Relaxed point defects in SrNb2Se4 (P212121)

Each is one defect in a periodic cell, named by the atoms that it adds and removes. Nearby atoms may have rearranged, and its site needn't be the most stable one. Unless it was free, the lattice is the bulk crystal's, which may come from another functional.

Se in place of one Sr atom (Nb32Se65Sr15, charge -2), loosely relaxed in r2SCAN:
112
Lattice="0 0 -14.1477 12.2747 0 -7.0739 0 -15.5415 0" pbc="T T T"
Nb 11.766 -3.869 -20.346
Sr 8.755 -15.508 -18.577
Se 10.787 -13.303 -18.577
Se 10.679 -9.996 -18.574
Se 10.723 -5.515 -18.581
Nb 8.683 -3.845 -18.582
Se 10.789 -2.218 -18.563
Se 7.622 -13.342 -16.76
Nb 9.696 -11.686 -16.808
Se 7.712 -10.025 -16.816
Sr 5.783 -7.793 -16.838
Sr 11.82 -7.789 -16.843
Se 7.728 -5.527 -16.832
Nb 5.63 -3.905 -16.805
Nb 11.792 -3.895 -16.798
Se 7.652 -2.209 -16.764
Se 10.712 -10 -15.058
Se 4.57 -9.947 -15.076
Se 4.582 -5.6 -15.089
Se 10.699 -2.234 -15.052
Se 10.689 -13.31 -15.022
Se 4.505 -13.234 -14.997
Nb 6.609 -11.618 -15.047
Se 10.753 -5.548 -15.044
Nb 2.524 -3.934 -15.013
Nb 8.7 -3.913 -15.037
Se 4.539 -2.318 -15.025
Sr 6.33 -0.002 -14.745
Nb 9.698 -11.618 -13.268
Nb 3.529 -11.539 -13.277
Se 1.426 -9.931 -13.272
Se 7.634 -9.927 -13.317
Sr 3.44 -7.726 -13.295
Sr 9.658 -7.744 -13.26
Se 1.435 -5.586 -13.275
Se 7.656 -5.597 -13.288
Nb 5.64 -3.992 -13.305
Nb 11.738 -3.866 -13.271
Se 7.659 -2.304 -13.271
Se 1.552 -13.238 -13.206
Se 7.635 -13.211 -13.237
Se 1.583 -2.277 -13.21
Se 4.963 -15.539 -11.494
Sr 8.628 -15.531 -11.502
Se 10.729 -13.304 -11.503
Se 4.644 -13.035 -11.499
Nb 0.498 -11.596 -11.486
Nb 6.68 -11.5 -11.485
Se 10.742 -9.986 -11.491
Se 4.585 -9.876 -11.498
Se 4.631 -5.643 -11.494
Se 10.773 -5.548 -11.492
Nb 2.551 -3.982 -11.506
Nb 8.71 -3.934 -11.506
Se 4.672 -2.495 -11.491
Se 10.747 -2.23 -11.49
Se 1.572 -13.25 -9.785
Se 1.593 -2.293 -9.785
Se 7.653 -13.225 -9.75
Nb 3.558 -11.554 -9.714
Nb 9.726 -11.64 -9.724
Se 1.543 -9.941 -9.712
Se 7.762 -9.939 -9.672
Sr 5.752 -7.805 -9.681
Sr 11.881 -7.801 -9.696
Se 1.561 -5.601 -9.723
Se 7.774 -5.604 -9.712
Nb 5.668 -4.008 -9.688
Nb 11.764 -3.884 -9.72
Se 7.677 -2.315 -9.726
Sr 6.326 -0.006 -8.261
Sr 0.464 -0.018 -8.185
Se 4.507 -13.234 -7.974
Nb 0.486 -11.65 -7.998
Nb 6.611 -11.616 -7.964
Se 10.752 -5.546 -7.951
Nb 2.523 -3.936 -7.964
Se 4.535 -2.32 -7.991
Se 10.698 -2.228 -7.964
Se 10.692 -13.308 -7.949
Se 10.715 -9.999 -7.933
Se 4.569 -9.948 -7.907
Se 4.579 -5.603 -7.917
Nb 8.698 -3.912 -7.938
Se 1.489 -13.319 -6.22
Se 7.607 -13.328 -6.23
Nb 9.67 -11.664 -6.186
Nb 3.531 -11.636 -6.175
Se 1.439 -10.015 -6.188
Se 7.6 -10.008 -6.171
Sr 9.56 -7.738 -6.201
Se 1.451 -5.523 -6.17
Se 7.61 -5.52 -6.168
Nb 5.602 -3.887 -6.192
Se 1.517 -2.213 -6.226
Se 7.633 -2.195 -6.235
Sr 3.382 -7.749 -6.145
Sr 2.621 -15.52 -4.427
Se 4.611 -13.304 -4.427
Nb 0.485 -11.669 -4.413
Nb 6.63 -11.669 -4.414
Se 4.587 -9.995 -4.421
Se 4.592 -5.541 -4.425
Nb 2.553 -3.867 -4.431
Se 4.638 -2.23 -4.417
Nb 3.558 -11.653 -2.668
Se 1.556 -10.018 -2.658
Se 1.564 -5.535 -2.68
Se 1.506 -13.328 -2.621
Se 1.533 -2.226 -2.622
Nb 0.489 -11.645 -0.867
Sr 0.467 -0.016 -0.668

Se in place of one Sr atom (Nb32Se65Sr15, charge -4), relaxed in r2SCAN:
112
Lattice="0 0 -14.1477 12.2747 0 -7.0739 0 -15.5415 0" pbc="T T T"
Nb 11.786 -4.033 -20.357
Sr 9.3 -15.527 -18.58
Se 10.808 -13.007 -18.577
Se 10.698 -9.838 -18.581
Se 10.743 -5.691 -18.566
Nb 8.68 -4.022 -18.579
Se 10.773 -2.531 -18.563
Sr 5.729 -7.785 -16.86
Se 7.729 -13.31 -16.832
Nb 9.722 -11.548 -16.796
Se 7.698 -9.97 -16.791
Sr 11.865 -7.821 -16.758
Se 7.712 -5.585 -16.765
Nb 11.818 -4.048 -16.779
Nb 5.662 -3.892 -16.798
Se 7.742 -2.251 -16.835
Se 10.743 -13.255 -15.072
Nb 6.657 -11.658 -15.058
Se 4.636 -9.971 -15.072
Se 10.762 -2.286 -15.087
Sr 6.496 -0.029 -15.103
Se 4.555 -13.273 -14.992
Se 10.731 -9.951 -14.978
Se 4.665 -5.571 -15.05
Se 10.734 -5.607 -14.984
Nb 2.575 -3.985 -15.026
Nb 8.715 -3.91 -15.028
Se 4.549 -2.274 -15.026
Se 7.663 -13.327 -13.274
Nb 9.723 -11.656 -13.255
Nb 3.61 -11.539 -13.253
Se 7.639 -10.025 -13.269
Se 1.528 -9.845 -13.317
Sr 3.581 -7.723 -13.269
Se 1.508 -5.685 -13.293
Nb 11.771 -3.893 -13.27
Se 7.681 -2.21 -13.279
Se 1.578 -13.097 -13.179
Sr 9.566 -7.755 -13.201
Se 7.644 -5.517 -13.249
Nb 5.632 -3.888 -13.25
Se 1.58 -2.428 -13.219
Sr 8.843 -15.521 -11.502
Se 10.816 -13.316 -11.501
Se 4.593 -13.249 -11.505
Nb 6.656 -11.654 -11.488
Nb 0.556 -11.422 -11.486
Se 10.767 -10.011 -11.494
Se 4.685 -9.914 -11.498
Se 4.707 -5.607 -11.483
Se 10.762 -5.542 -11.492
Nb 2.61 -4.038 -11.506
Nb 8.731 -3.865 -11.503
Se 4.583 -2.279 -11.489
Se 10.825 -2.237 -11.487
Se 0.05 -0.04 -11.501
Se 1.599 -13.108 -9.813
Sr 11.943 -7.806 -9.755
Se 1.597 -2.437 -9.774
Se 7.681 -13.336 -9.717
Nb 9.752 -11.673 -9.734
Nb 3.642 -11.558 -9.747
Se 7.757 -10.025 -9.729
Se 1.671 -9.854 -9.677
Sr 5.816 -7.803 -9.667
Se 1.644 -5.69 -9.705
Se 7.752 -5.525 -9.745
Nb 5.654 -3.903 -9.734
Nb 11.805 -3.91 -9.72
Se 7.698 -2.223 -9.71
Sr 0.477 -15.536 -8.541
Se 4.56 -13.27 -7.988
Nb 6.663 -11.653 -7.959
Nb 0.537 -11.576 -7.993
Se 10.738 -9.949 -7.999
Se 10.74 -5.602 -8.021
Se 4.54 -2.27 -7.983
Se 10.745 -13.257 -7.904
Se 4.639 -9.972 -7.917
Se 4.654 -5.569 -7.948
Nb 2.568 -3.984 -7.942
Nb 8.714 -3.911 -7.94
Se 10.764 -2.285 -7.921
Sr 6.494 -0.031 -7.897
Se 1.52 -13.31 -6.262
Sr 9.575 -7.723 -6.255
Se 1.53 -2.222 -6.257
Se 7.713 -13.297 -6.165
Nb 3.573 -11.649 -6.189
Nb 9.695 -11.533 -6.201
Se 1.503 -9.991 -6.167
Se 7.589 -9.96 -6.197
Sr 3.453 -7.73 -6.202
Se 7.581 -5.576 -6.226
Nb 5.634 -3.867 -6.198
Se 7.727 -2.235 -6.157
Se 1.478 -5.555 -6.148
Sr 2.566 -15.515 -4.431
Se 4.653 -13.319 -4.434
Nb 0.548 -11.667 -4.416
Nb 6.661 -11.634 -4.417
Se 4.6 -9.998 -4.434
Se 4.612 -5.517 -4.433
Nb 2.565 -3.861 -4.433
Se 4.648 -2.211 -4.415
Nb 3.603 -11.667 -2.664
Se 1.622 -10.003 -2.679
Se 1.61 -5.56 -2.698
Se 1.538 -13.323 -2.585
Se 1.554 -2.236 -2.589
Nb 0.535 -11.578 -0.878
Sr 0.483 -15.531 -0.32

Se in place of one Sr atom (Nb32Se65Sr15, charge -3, atomic moments summing to 0.8 μB), relaxed in r2SCAN:
112
Lattice="0 0 -14.1477 12.2747 0 -7.0739 0 -15.5415 0" pbc="T T T"
Nb 11.793 -4.028 -20.367
Sr 9.191 -15.524 -18.574
Se 10.81 -13.016 -18.577
Se 10.707 -9.856 -18.579
Se 10.744 -5.673 -18.566
Nb 8.686 -3.987 -18.581
Se 10.812 -2.517 -18.564
Se 12.161 -0.037 -18.569
Sr 5.739 -7.784 -16.854
Se 7.727 -13.31 -16.823
Nb 9.729 -11.563 -16.787
Se 7.704 -9.978 -16.791
Sr 11.871 -7.821 -16.762
Se 7.718 -5.567 -16.775
Nb 11.826 -4.042 -16.771
Nb 5.662 -3.887 -16.799
Se 7.736 -2.244 -16.828
Se 10.746 -13.263 -15.065
Nb 6.659 -11.66 -15.056
Se 4.637 -9.977 -15.069
Se 4.66 -5.563 -15.052
Se 10.76 -2.281 -15.085
Sr 6.494 -0.027 -15.083
Se 4.56 -13.275 -14.994
Se 10.739 -9.958 -14.979
Se 10.734 -5.602 -14.986
Nb 2.573 -3.968 -15.025
Nb 8.717 -3.903 -15.027
Se 4.55 -2.271 -15.027
Se 7.667 -13.325 -13.272
Nb 9.729 -11.659 -13.256
Nb 3.611 -11.555 -13.252
Se 7.641 -10.028 -13.268
Se 1.532 -9.862 -13.314
Sr 3.58 -7.728 -13.268
Se 1.515 -5.674 -13.293
Se 7.643 -5.515 -13.253
Nb 5.63 -3.884 -13.25
Nb 11.769 -3.89 -13.272
Se 7.68 -2.211 -13.277
Se 1.578 -13.121 -13.182
Sr 9.567 -7.757 -13.204
Se 1.573 -2.411 -13.217
Sr 8.844 -15.52 -11.503
Se 4.599 -13.258 -11.505
Se 10.819 -13.315 -11.501
Nb 6.657 -11.657 -11.488
Nb 0.564 -11.44 -11.486
Se 10.771 -10.013 -11.494
Se 4.682 -9.925 -11.497
Se 4.703 -5.601 -11.485
Se 10.762 -5.541 -11.494
Nb 2.61 -4.028 -11.505
Nb 8.731 -3.866 -11.504
Se 4.586 -2.274 -11.49
Se 10.821 -2.237 -11.489
Se 1.598 -13.134 -9.81
Sr 11.948 -7.807 -9.756
Se 1.594 -2.419 -9.776
Se 7.686 -13.334 -9.718
Nb 9.757 -11.675 -9.735
Nb 3.641 -11.574 -9.746
Se 7.758 -10.027 -9.729
Se 1.67 -9.871 -9.679
Sr 5.813 -7.804 -9.671
Se 1.647 -5.681 -9.704
Se 7.749 -5.523 -9.745
Nb 5.653 -3.898 -9.735
Nb 11.8 -3.906 -9.722
Se 7.697 -2.223 -9.716
Sr 0.484 -15.539 -8.457
Se 4.563 -13.274 -7.983
Nb 6.664 -11.655 -7.96
Nb 0.539 -11.59 -7.992
Se 10.745 -9.956 -7.999
Se 10.737 -5.598 -8.022
Se 4.544 -2.266 -7.983
Se 10.747 -13.263 -7.91
Se 4.638 -9.978 -7.921
Se 4.652 -5.561 -7.948
Nb 2.567 -3.968 -7.945
Nb 8.715 -3.905 -7.946
Se 10.761 -2.281 -7.926
Sr 6.493 -0.027 -7.918
Se 1.527 -13.313 -6.255
Se 1.529 -2.219 -6.251
Se 7.711 -13.298 -6.172
Nb 3.579 -11.651 -6.187
Nb 9.702 -11.547 -6.209
Se 1.508 -9.998 -6.17
Se 7.597 -9.968 -6.197
Sr 3.454 -7.734 -6.201
Sr 9.581 -7.727 -6.249
Se 7.593 -5.561 -6.219
Se 1.484 -5.546 -6.152
Nb 5.635 -3.863 -6.196
Se 7.722 -2.229 -6.168
Sr 2.582 -15.512 -4.428
Se 4.661 -13.319 -4.433
Nb 0.551 -11.668 -4.415
Nb 6.668 -11.639 -4.416
Se 4.607 -10 -4.432
Se 4.615 -5.515 -4.432
Nb 2.569 -3.857 -4.432
Se 4.652 -2.208 -4.416
Nb 3.608 -11.67 -2.664
Se 1.626 -10.008 -2.676
Se 1.61 -5.55 -2.694
Se 1.544 -13.325 -2.589
Se 1.551 -2.232 -2.596
Nb 0.538 -11.59 -0.877
Sr 0.485 -15.535 -0.394

Se in place of one Nb atom (Nb31Se65Sr16, charge +1), relaxed in r2SCAN:
112
Lattice="0 0 -14.1477 12.2747 0 -7.0739 0 -15.5415 0" pbc="T T T"
Nb 11.747 -3.885 -20.342
Sr 8.839 -15.538 -18.584
Se 10.803 -13.297 -18.582
Se 10.751 -9.997 -18.571
Se 10.754 -5.541 -18.555
Nb 8.71 -3.882 -18.576
Se 10.797 -2.244 -18.561
Se 7.624 -13.34 -16.821
Nb 9.624 -11.677 -16.802
Se 7.688 -10 -16.815
Sr 5.752 -7.756 -16.787
Sr 11.896 -7.768 -16.766
Se 7.73 -5.523 -16.8
Nb 5.641 -3.887 -16.787
Nb 11.779 -3.885 -16.78
Se 7.69 -2.232 -16.806
Se 12.26 -11.646 -15.921
Nb 6.632 -11.66 -15.053
Se 10.505 -13.369 -14.973
Se 4.558 -13.309 -15.02
Se 4.594 -9.999 -15.034
Se 10.541 -9.959 -14.992
Se 4.603 -5.54 -15.029
Se 10.735 -5.541 -15.019
Nb 2.543 -3.904 -15.02
Nb 8.693 -3.88 -15.018
Se 4.534 -2.243 -15.036
Se 10.696 -2.22 -15.037
Sr 6.508 -0.062 -15.044
Se 1.538 -13.333 -13.301
Se 7.602 -13.32 -13.257
Nb 3.562 -11.647 -13.27
Se 1.488 -9.99 -13.316
Se 7.571 -9.982 -13.276
Sr 3.448 -7.713 -13.26
Se 1.47 -5.532 -13.252
Se 7.605 -5.509 -13.262
Nb 5.613 -3.868 -13.266
Nb 11.755 -3.861 -13.268
Se 1.521 -2.238 -13.269
Se 7.671 -2.214 -13.254
Nb 9.594 -11.647 -13.229
Sr 9.548 -7.684 -13.183
Nb 0.598 -11.649 -11.563
Sr 2.724 -0.033 -11.581
Sr 8.84 -15.523 -11.491
Se 4.678 -13.305 -11.54
Se 10.813 -13.276 -11.521
Nb 6.654 -11.639 -11.5
Se 4.64 -9.972 -11.539
Se 10.769 -10.013 -11.511
Se 4.619 -5.539 -11.487
Se 10.764 -5.523 -11.486
Nb 2.57 -3.881 -11.498
Nb 8.709 -3.876 -11.499
Se 4.666 -2.25 -11.472
Se 10.797 -2.233 -11.476
Se 1.722 -9.942 -9.851
Se 1.699 -13.349 -9.8
Nb 3.684 -11.654 -9.796
Se 7.674 -13.311 -9.729
Nb 9.739 -11.665 -9.745
Se 7.732 -10.014 -9.724
Sr 5.751 -7.788 -9.689
Sr 11.912 -7.793 -9.734
Se 1.587 -5.528 -9.729
Se 7.726 -5.542 -9.739
Nb 5.641 -3.902 -9.703
Nb 11.781 -3.892 -9.707
Se 1.548 -2.22 -9.727
Se 7.684 -2.24 -9.721
Se 10.684 -13.308 -7.954
Nb 6.637 -11.657 -7.964
Se 10.728 -10.004 -7.96
Se 10.739 -5.557 -7.961
Se 10.672 -2.256 -7.959
Se 4.546 -2.247 -7.962
Sr 6.505 -0.034 -7.964
Sr 0.421 -15.529 -7.916
Se 4.553 -13.278 -7.932
Se 4.587 -10.018 -7.925
Se 4.587 -5.555 -7.943
Nb 2.545 -3.891 -7.945
Nb 8.681 -3.909 -7.946
Se 7.668 -13.309 -6.196
Nb 9.708 -11.652 -6.189
Se 1.517 -10.077 -6.164
Se 7.634 -10.008 -6.2
Sr 9.59 -7.728 -6.182
Se 1.471 -5.517 -6.184
Se 7.609 -5.534 -6.177
Nb 5.616 -3.878 -6.195
Se 1.539 -2.217 -6.181
Se 7.669 -2.228 -6.192
Se 1.573 -13.333 -6.129
Nb 3.59 -11.659 -6.11
Sr 3.391 -7.767 -6.141
Sr 2.705 -15.514 -4.394
Se 4.687 -13.312 -4.393
Nb 0.583 -11.654 -4.371
Nb 6.66 -11.646 -4.42
Se 4.631 -9.986 -4.391
Se 4.616 -5.535 -4.42
Nb 2.574 -3.879 -4.427
Se 4.661 -2.24 -4.415
Se 1.591 -5.537 -2.664
Se 1.55 -2.241 -2.651
Se 1.552 -13.33 -2.612
Nb 3.601 -11.671 -2.648
Se 1.603 -10.02 -2.607
Nb 0.497 -11.669 -0.887
Sr 0.352 -0.059 -0.903

Se in place of one Nb atom (Nb31Se65Sr16, charge -1), loosely relaxed in r2SCAN:
112
Lattice="0 0 -14.1477 12.2747 0 -7.0739 0 -15.5415 0" pbc="T T T"
Nb 11.73 -3.874 -20.381
Sr 8.885 -15.457 -18.576
Se 10.794 -13.196 -18.591
Se 10.63 -9.935 -18.606
Se 10.722 -5.526 -18.615
Nb 8.685 -3.876 -18.603
Se 10.775 -2.24 -18.59
Nb 9.647 -11.644 -16.866
Sr 11.802 -7.809 -16.912
Se 7.655 -13.329 -16.797
Se 7.688 -9.989 -16.774
Sr 5.735 -7.782 -16.811
Se 7.705 -5.542 -16.844
Nb 5.623 -3.9 -16.81
Nb 11.751 -3.899 -16.822
Se 7.668 -2.236 -16.825
Se 4.577 -13.325 -15.055
Se 10.768 -13.236 -15.112
Se 4.616 -9.995 -15.053
Se 10.789 -10.03 -15.085
Se 10.714 -5.565 -15.069
Se 10.635 -2.277 -15.066
Se 4.532 -2.249 -15.06
Nb 6.635 -11.666 -15.05
Se 4.579 -5.557 -15.048
Nb 2.53 -3.905 -15.045
Nb 8.649 -3.919 -15.044
Sr 6.52 -0.039 -15.043
Nb 3.565 -11.657 -13.353
Se 1.539 -13.331 -13.318
Se 7.67 -13.31 -13.27
Nb 9.731 -11.653 -13.286
Se 1.494 -10.048 -13.316
Se 7.631 -10.026 -13.272
Sr 3.38 -7.79 -13.295
Sr 9.596 -7.771 -13.305
Se 7.594 -5.552 -13.272
Se 1.452 -5.53 -13.281
Nb 5.597 -3.885 -13.29
Nb 11.732 -3.894 -13.296
Se 1.508 -2.236 -13.294
Se 7.653 -2.236 -13.278
Sr 2.647 -15.503 -11.591
Sr 8.819 -15.518 -11.506
Se 10.795 -13.314 -11.529
Se 4.591 -13.242 -11.486
Nb 6.647 -11.647 -11.486
Se 4.549 -10.025 -11.506
Se 10.74 -9.996 -11.519
Se 10.734 -5.557 -11.516
Se 4.583 -5.548 -11.524
Nb 2.539 -3.884 -11.521
Nb 8.689 -3.895 -11.524
Se 10.773 -2.251 -11.518
Se 4.625 -2.242 -11.514
Se 1.044 -11.502 -10.628
Nb 9.721 -11.673 -9.757
Sr 5.729 -7.813 -9.772
Se 1.547 -5.542 -9.763
Se 7.697 -5.539 -9.752
Se 7.661 -2.24 -9.756
Se 7.668 -13.332 -9.745
Se 7.732 -10.006 -9.739
Sr 11.891 -7.826 -9.722
Nb 5.613 -3.896 -9.746
Nb 11.759 -3.9 -9.743
Se 1.511 -2.233 -9.745
Nb 3.523 -11.635 -9.597
Se 1.817 -13.692 -9.383
Se 1.876 -9.548 -9.318
Se 10.677 -13.295 -7.953
Nb 6.702 -11.662 -7.958
Nb 0.7 -11.632 -7.977
Se 10.728 -10.013 -7.975
Se 4.583 -5.554 -7.991
Se 10.715 -5.549 -7.989
Nb 2.523 -3.906 -7.978
Nb 8.668 -3.891 -7.973
Se 4.524 -2.247 -7.994
Se 10.674 -2.238 -8.002
Sr 6.512 -0.035 -7.973
Se 4.621 -13.267 -7.893
Se 4.688 -10.012 -7.891
Sr 0.281 -0.096 -7.849
Se 7.65 -13.323 -6.181
Nb 9.657 -11.628 -6.207
Se 7.59 -9.988 -6.191
Sr 9.552 -7.765 -6.222
Sr 3.438 -7.745 -6.221
Se 1.461 -5.542 -6.206
Se 7.599 -5.521 -6.212
Nb 5.601 -3.876 -6.227
Se 1.525 -2.248 -6.192
Se 7.658 -2.213 -6.206
Se 1.539 -13.295 -6.138
Nb 3.595 -11.647 -6.134
Se 1.506 -10.017 -6.11
Sr 2.704 -15.526 -4.424
Se 4.675 -13.314 -4.415
Nb 0.515 -11.655 -4.383
Nb 6.652 -11.64 -4.403
Se 4.611 -9.976 -4.408
Se 4.605 -5.545 -4.449
Nb 2.555 -3.897 -4.442
Se 4.639 -2.252 -4.435
Se 1.551 -13.328 -2.665
Nb 3.609 -11.671 -2.67
Se 1.601 -10.021 -2.652
Se 1.567 -5.547 -2.677
Se 1.528 -2.241 -2.673
Sr 0.383 -15.527 -0.892
Nb 0.501 -11.673 -0.932

Se in place of one Nb atom (Nb31Se65Sr16, charge -3, atomic moments summing to 1.6 μB), relaxed in r2SCAN:
112
Lattice="0 0 -14.1477 12.2747 0 -7.0739 0 -15.5415 0" pbc="T T T"
Nb 11.715 -3.882 -20.372
Se 10.838 -13.185 -18.572
Se 10.613 -9.905 -18.585
Se 10.738 -5.535 -18.573
Nb 8.673 -3.901 -18.596
Se 10.733 -2.222 -18.623
Sr 8.904 -15.431 -18.54
Sr 12.096 -7.915 -16.885
Se 7.642 -13.323 -16.805
Nb 9.659 -11.65 -16.841
Se 7.663 -9.997 -16.783
Sr 5.624 -7.816 -16.819
Se 7.671 -5.579 -16.839
Nb 5.588 -3.94 -16.808
Nb 11.689 -3.803 -16.813
Se 7.636 -2.267 -16.83
Se 4.57 -13.35 -15.094
Se 10.67 -13.323 -15.091
Nb 6.617 -11.681 -15.053
Se 10.774 -10.061 -15.072
Se 10.72 -5.564 -15.093
Se 4.509 -2.264 -15.079
Sr 6.502 -0.066 -15.062
Se 4.577 -10.014 -15.006
Se 4.536 -5.592 -15.008
Nb 2.51 -3.914 -15.047
Nb 8.637 -3.932 -15.05
Se 10.591 -2.229 -15.031
Se 1.541 -13.401 -13.352
Se 7.692 -13.364 -13.324
Nb 3.583 -11.751 -13.332
Nb 9.726 -11.689 -13.278
Se 1.481 -10.126 -13.285
Se 7.622 -10.065 -13.251
Sr 9.574 -7.788 -13.348
Se 7.571 -5.563 -13.276
Se 1.453 -5.521 -13.259
Nb 5.581 -3.873 -13.298
Nb 11.711 -3.889 -13.304
Se 1.482 -2.222 -13.314
Se 7.641 -2.247 -13.29
Sr 3.287 -7.871 -12.935
Sr 2.589 -15.487 -11.554
Sr 8.819 -15.536 -11.558
Se 4.695 -13.443 -11.564
Se 10.801 -13.342 -11.506
Nb 6.687 -11.769 -11.505
Se 4.615 -10.212 -11.476
Se 10.734 -10.009 -11.514
Se 10.721 -5.578 -11.532
Se 4.575 -5.48 -11.508
Nb 8.675 -3.909 -11.53
Nb 2.526 -3.819 -11.526
Se 10.757 -2.27 -11.508
Se 4.625 -2.195 -11.531
Se 1.418 -10.579 -9.916
Sr 5.669 -7.839 -9.759
Se 7.663 -5.535 -9.752
Se 1.468 -5.339 -9.758
Se 1.478 -2.158 -9.754
Se 7.68 -2.237 -9.771
Se 7.725 -13.408 -9.727
Nb 3.638 -11.912 -9.683
Nb 9.73 -11.7 -9.746
Se 7.694 -10.091 -9.734
Sr 11.877 -7.839 -9.712
Nb 11.741 -3.923 -9.743
Nb 5.606 -3.847 -9.747
Se 2.715 -8.026 -9.619
Se 1.659 -13.648 -9.534
Nb 6.664 -11.771 -7.963
Se 4.629 -10.19 -7.993
Se 10.696 -5.57 -7.976
Se 4.574 -5.466 -7.993
Nb 8.653 -3.899 -7.972
Nb 2.507 -3.825 -7.973
Se 10.663 -2.256 -8.005
Se 4.526 -2.187 -7.983
Sr 6.592 -0.083 -7.964
Se 4.617 -13.453 -7.863
Se 10.698 -13.287 -7.916
Nb 0.563 -11.794 -7.926
Se 10.73 -10.036 -7.949
Sr 0.331 -0.068 -7.892
Sr 3.359 -7.809 -6.539
Se 7.66 -13.357 -6.16
Nb 3.574 -11.743 -6.177
Nb 9.634 -11.638 -6.155
Se 1.492 -10.088 -6.221
Se 7.553 -10.023 -6.244
Sr 9.526 -7.767 -6.155
Se 1.46 -5.517 -6.235
Se 7.572 -5.527 -6.217
Nb 5.595 -3.848 -6.221
Se 1.49 -2.224 -6.166
Se 7.671 -2.219 -6.182
Se 1.524 -13.4 -6.122
Se 4.575 -10 -4.483
Se 4.568 -5.572 -4.496
Se 4.674 -13.334 -4.405
Nb 0.513 -11.681 -4.417
Nb 6.639 -11.65 -4.424
Nb 2.539 -3.9 -4.446
Se 4.629 -2.266 -4.413
Sr 2.72 -0.009 -4.418
Se 1.555 -13.348 -2.691
Nb 3.599 -11.673 -2.683
Se 1.595 -10.02 -2.69
Se 1.553 -5.56 -2.684
Se 1.506 -2.256 -2.678
Nb 0.546 -11.69 -0.957
Sr 0.374 -0.005 -0.919

Se in place of one Nb atom (Nb31Se65Sr16, charge -5), relaxed in r2SCAN:
112
Lattice="0 0 -14.1477 12.2747 0 -7.0739 0 -15.5415 0" pbc="T T T"
Nb 11.72 -3.884 -20.363
Se 10.834 -13.154 -18.58
Se 10.594 -9.901 -18.583
Se 10.744 -5.538 -18.562
Nb 8.677 -3.898 -18.588
Se 10.731 -2.212 -18.624
Sr 8.921 -15.394 -18.529
Nb 9.629 -11.664 -16.853
Sr 12.226 -8.026 -16.916
Se 7.614 -13.332 -16.81
Se 7.65 -9.991 -16.782
Sr 5.6 -7.84 -16.819
Se 7.667 -5.583 -16.834
Nb 5.59 -3.937 -16.803
Nb 11.683 -3.787 -16.809
Se 7.638 -2.263 -16.821
Se 10.643 -13.355 -15.105
Se 4.545 -13.339 -15.076
Nb 6.602 -11.682 -15.061
Se 10.777 -10.074 -15.095
Se 10.731 -5.564 -15.096
Se 4.509 -2.262 -15.073
Sr 6.482 -0.044 -15.059
Se 4.563 -10.021 -14.995
Se 4.543 -5.592 -14.999
Nb 2.513 -3.917 -15.039
Nb 8.638 -3.935 -15.044
Se 10.586 -2.23 -15.019
Sr 9.586 -7.812 -13.384
Se 1.502 -13.373 -13.322
Se 7.685 -13.365 -13.334
Nb 3.579 -11.739 -13.289
Nb 9.723 -11.699 -13.292
Se 1.466 -10.081 -13.296
Se 7.62 -10.071 -13.257
Se 7.578 -5.564 -13.263
Nb 5.587 -3.864 -13.29
Nb 11.714 -3.89 -13.298
Se 1.483 -2.22 -13.312
Se 7.646 -2.239 -13.29
Se 1.464 -5.523 -13.243
Sr 3.313 -7.894 -12.906
Sr 2.575 -15.462 -11.573
Sr 8.815 -15.513 -11.563
Se 4.708 -13.47 -11.579
Se 10.801 -13.345 -11.514
Nb 6.679 -11.78 -11.51
Se 4.621 -10.209 -11.46
Se 10.729 -10.009 -11.529
Se 10.72 -5.583 -11.531
Se 4.583 -5.464 -11.5
Nb 8.683 -3.899 -11.527
Nb 2.526 -3.813 -11.512
Se 10.762 -2.263 -11.504
Se 4.623 -2.183 -11.526
Se 1.439 -10.667 -9.942
Nb 9.729 -11.705 -9.753
Sr 5.724 -7.842 -9.756
Se 7.69 -2.222 -9.766
Se 7.721 -13.414 -9.731
Nb 3.629 -11.932 -9.716
Se 7.691 -10.107 -9.74
Se 2.849 -7.909 -9.656
Sr 11.877 -7.865 -9.705
Se 7.673 -5.516 -9.743
Se 1.447 -5.334 -9.749
Nb 11.743 -3.924 -9.739
Nb 5.612 -3.832 -9.74
Se 1.476 -2.146 -9.746
Se 1.668 -13.719 -9.494
Nb 6.651 -11.781 -7.962
Se 4.609 -10.21 -8.025
Se 10.71 -10.021 -7.965
Se 10.7 -5.57 -7.967
Se 4.59 -5.448 -7.98
Nb 8.665 -3.885 -7.963
Nb 2.511 -3.82 -7.972
Se 10.681 -2.252 -7.998
Se 4.53 -2.175 -7.975
Sr 6.601 -0.064 -7.954
Se 4.612 -13.468 -7.878
Se 10.678 -13.298 -7.926
Nb 0.544 -11.844 -7.95
Sr 0.311 -0.071 -7.855
Sr 3.354 -7.836 -6.603
Se 1.479 -10.104 -6.252
Se 7.537 -10.017 -6.26
Se 7.66 -13.359 -6.162
Nb 3.569 -11.753 -6.191
Nb 9.631 -11.629 -6.189
Sr 9.519 -7.791 -6.154
Se 1.471 -5.517 -6.23
Se 7.58 -5.518 -6.214
Nb 5.604 -3.832 -6.21
Se 1.498 -2.225 -6.155
Se 7.682 -2.206 -6.171
Se 1.515 -13.409 -6.115
Se 4.561 -9.999 -4.499
Se 4.573 -5.569 -4.496
Sr 2.708 -15.528 -4.396
Se 4.668 -13.334 -4.409
Nb 0.513 -11.683 -4.425
Nb 6.629 -11.646 -4.431
Nb 2.543 -3.899 -4.435
Se 4.625 -2.255 -4.401
Se 1.539 -13.332 -2.677
Nb 3.591 -11.67 -2.69
Se 1.585 -10.026 -2.694
Se 1.553 -5.564 -2.676
Se 1.505 -2.256 -2.664
Sr 0.377 -15.503 -0.908
Nb 0.502 -11.68 -0.949
